Relaxed crystal structures

Zr2Si2TeSe (P4mm), relaxed in r2SCAN:
{"group": "P4mm", "cell": {"a": 3.628, "c": 9.6}, "sites": [["Zr", "1a", 0, 0, 0.232], ["Zr", "1b", 0.5, 0.5, 0.7846], ["Si", "2c", 0.5, 0, 0.0065], ["Se", "1b", 0.5, 0.5, 0.3417], ["Te", "1a", 0, 0, 0.6377]]}

AlZr2SiSe2 (P-4m2), relaxed in r2SCAN:
{"group": "P-4m2", "cell": {"a": 3.674, "c": 8.507}, "sites": [["Si", "1a", 0, 0, 0], ["Al", "1b", 0.5, 0.5, 0], ["Zr", "2g", 0, 0.5, 0.2664], ["Se", "2g", 0, 0.5, 0.6223]]}

Zr2SiPSe2 (P-4m2), relaxed in r2SCAN:
{"group": "P-4m2", "cell": {"a": 3.546, "c": 9.657}, "sites": [["Si", "1a", 0, 0, 0], ["P", "1b", 0.5, 0.5, 0], ["Zr", "2g", 0, 0.5, 0.2152], ["Se", "2g", 0, 0.5, 0.6602]]}

AlZr3Si2Se3 (Pmmn), relaxed in r2SCAN:
{"group": "Pmmn", "origin": 1, "cell": {"a": 11.023, "b": 3.64, "c": 8.494}, "sites": [["Al", "2a", 0, 0, -0.0002], ["Si", "4f", 0.3304, 0, -0.0012], ["Zr", "2b", 0, 0.5, 0.2652], ["Zr", "4f", 0.1694, 0, 0.7386], ["Se", "2b", 0, 0.5, 0.6275], ["Se", "4f", 0.1656, 0, 0.3786]]}

HfZrSi2Se2 (P4mm), relaxed in r2SCAN:
{"group": "P4mm", "cell": {"a": 3.582, "c": 8.718}, "sites": [["Zr", "1a", 0, 0, 0.2425], ["Hf", "1b", 0.5, 0.5, 0.7514], ["Si", "2c", 0.5, 0, -0.005], ["Se", "1b", 0.5, 0.5, 0.366], ["Se", "1a", 0, 0, 0.6294]]}

GaTh2SiSe2 (Immm), relaxed in r2SCAN:
{"group": "Immm", "cell": {"a": 4.056, "b": 3.989, "c": 17.878}, "sites": [["Si", "2d", 0.5, 0, 0.5], ["Ga", "2b", 0, 0.5, 0.5], ["Th", "4i", 0, 0, 0.134], ["Se", "4i", 0, 0, 0.3112]]}

TiSiSe (P4/nmm), relaxed in PBEsol:
{"group": "P4/nmm", "origin": 2, "cell": {"a": 3.463, "c": 7.876}, "sites": [["Ti", "2c", 0.25, 0.25, 0.2556], ["Si", "2a", 0.75, 0.25, 0], ["Se", "2c", 0.25, 0.25, 0.6238]]}

Zr2GeSiSe2 (P-4m2), relaxed in PBEsol:
{"group": "P-4m2", "cell": {"a": 3.635, "c": 8.301}, "sites": [["Si", "1a", 0, 0, 0], ["Ge", "1b", 0.5, 0.5, 0], ["Zr", "2g", 0, 0.5, 0.2601], ["Se", "2g", 0, 0.5, 0.6205]]}

Zr2GeSiSe2 (P21/m), relaxed in r2SCAN:
{"group": "P2_1/m", "cell": {"a": 7.331, "b": 3.661, "c": 8.486, "beta": 89.99}, "sites": [["Si", "2e", 0.1187, 0.25, 0.0004], ["Ge", "2e", 0.631, 0.25, -0.0001], ["Zr", "2e", 0.8768, 0.25, 0.255], ["Zr", "2e", 0.3734, 0.25, 0.2565], ["Se", "2e", 0.8747, 0.25, 0.6244], ["Se", "2e", 0.3752, 0.25, 0.6264]]}

Zr2GeSiSe2 (Immm), relaxed in r2SCAN:
{"group": "Immm", "cell": {"a": 3.707, "b": 3.67, "c": 16.721}, "sites": [["Si", "2d", 0.5, 0, 0.5], ["Ge", "2b", 0, 0.5, 0.5], ["Zr", "4i", 0, 0, 0.1292], ["Se", "4i", 0, 0, 0.3099]]}

AlZr3Si2Se3 (P21/m), relaxed in r2SCAN:
{"group": "P2_1/m", "cell": {"a": 11.037, "b": 3.635, "c": 8.516, "beta": 90.02}, "sites": [["Al", "2e", 0.0871, 0.25, 0], ["Si", "2e", 0.4155, 0.25, 0.0018], ["Si", "2e", 0.7475, 0.25, 0.0003], ["Zr", "2e", 0.913, 0.25, 0.2698], ["Zr", "2e", 0.2546, 0.25, 0.2611], ["Zr", "2e", 0.5824, 0.25, 0.2545], ["Se", "2e", 0.9157, 0.25, 0.625], ["Se", "2e", 0.2533, 0.25, 0.6218], ["Se", "2e", 0.581, 0.25, 0.6252]]}

AlZr3Si2Se3 (P-4m2), relaxed in r2SCAN:
{"group": "P-4m2", "cell": {"a": 3.66, "c": 25.468}, "sites": [["Si", "1a", 0, 0, 0], ["Si", "1b", 0.5, 0.5, 0], ["Al", "2e", 0, 0, 0.3325], ["Si", "2f", 0.5, 0.5, 0.3325], ["Zr", "2g", 0, 0.5, 0.0847], ["Zr", "2g", 0, 0.5, 0.4215], ["Zr", "2g", 0, 0.5, 0.7562], ["Se", "2g", 0, 0.5, 0.2062], ["Se", "2g", 0, 0.5, 0.5411], ["Se", "2g", 0, 0.5, 0.8762]]}
